Relaxed structures from a DFT study of gaseous InH2(NHMe); name: dihydrido(methylamido)indium

They can include metastable forms and fragments. An ion may have rearranged or come apart. Learned potentials proposed many of the starting structures.

The neutral form of InH2(NHMe) (1 C, 6 H, 1 In and 1 N atoms, singlet), relaxed in ωB97X-D3(BJ):
9
pbc="F F F"
In -1.572 -0.389 -0.732
H -3.018 -1.067 -0.125
H -1.195 0.134 -2.316
C 1.243 0.373 0.325
N -0.076 -0.174 0.586
H 1.322 0.664 -0.727
H 2.043 -0.353 0.52
H 1.453 1.268 0.925
H -0.198 -0.455 1.545

The cation of InH2(NHMe) (1 C, 6 H, 1 In and 1 N atoms, charge +1, doublet), relaxed in ωB97X-D3(BJ):
9
pbc="F F F"
In 0.29 -0.786 -1.839
H 1.458 0.398 -2.03
H -0.641 -2.098 -2.298
C 0.046 0.719 1.111
N -0.436 -0.321 0.26
H 0.422 0.281 2.049
H -0.79 1.37 1.409
H 0.828 1.301 0.627
H -1.175 -0.864 0.71

The anion of InH2(NHMe) (1 C, 6 H, 1 In and 1 N atoms, charge -1, doublet), relaxed in ωB97X-D3(BJ):
9
pbc="F F F"
In -1.366 -0.858 -0.805
H -3.031 -0.944 -0.162
H -1.205 0.135 -2.284
C 1.205 0.403 0.337
N -0.177 0.123 0.672
H 1.245 0.909 -0.636
H 1.859 -0.486 0.251
H 1.685 1.08 1.065
H -0.214 -0.362 1.562

The neutral form of InH(NHMe) (1 C, 5 H, 1 In and 1 N atoms, doublet), relaxed in ωB97X-D3(BJ):
8
pbc="F F F"
In -0.337 -1.038 1.855
H -2.078 -1.031 1.646
C 0.13 0.458 -0.821
N 0.703 -0.156 0.365
H 0.466 -0.026 -1.747
H 0.368 1.527 -0.896
H -0.96 0.373 -0.792
H 1.709 -0.107 0.39

The cation of InH(NHMe) (1 C, 5 H, 1 In and 1 N atoms, charge +1, singlet), relaxed in ωB97X-D3(BJ):
8
pbc="F F F"
In -0.751 -0.837 1.543
H -1.849 -1.475 2.58
C 0.21 0.504 -0.996
N 0.516 -0.081 0.32
H 0.71 -0.056 -1.788
H 0.531 1.547 -1.031
H -0.864 0.476 -1.19
H 1.496 -0.079 0.561

The anion of InH(NHMe) (1 C, 5 H, 1 In and 1 N atoms, charge -1, singlet), relaxed in ωB97X-D3(BJ):
8
pbc="F F F"
In -0.822 -1.177 1.68
H 0.722 -2.121 2.247
C -0.231 0.76 -0.814
N 0.274 -0.197 0.135
H -0.148 0.44 -1.871
H 0.248 1.756 -0.756
H -1.301 0.921 -0.625
H 1.259 -0.382 0.004
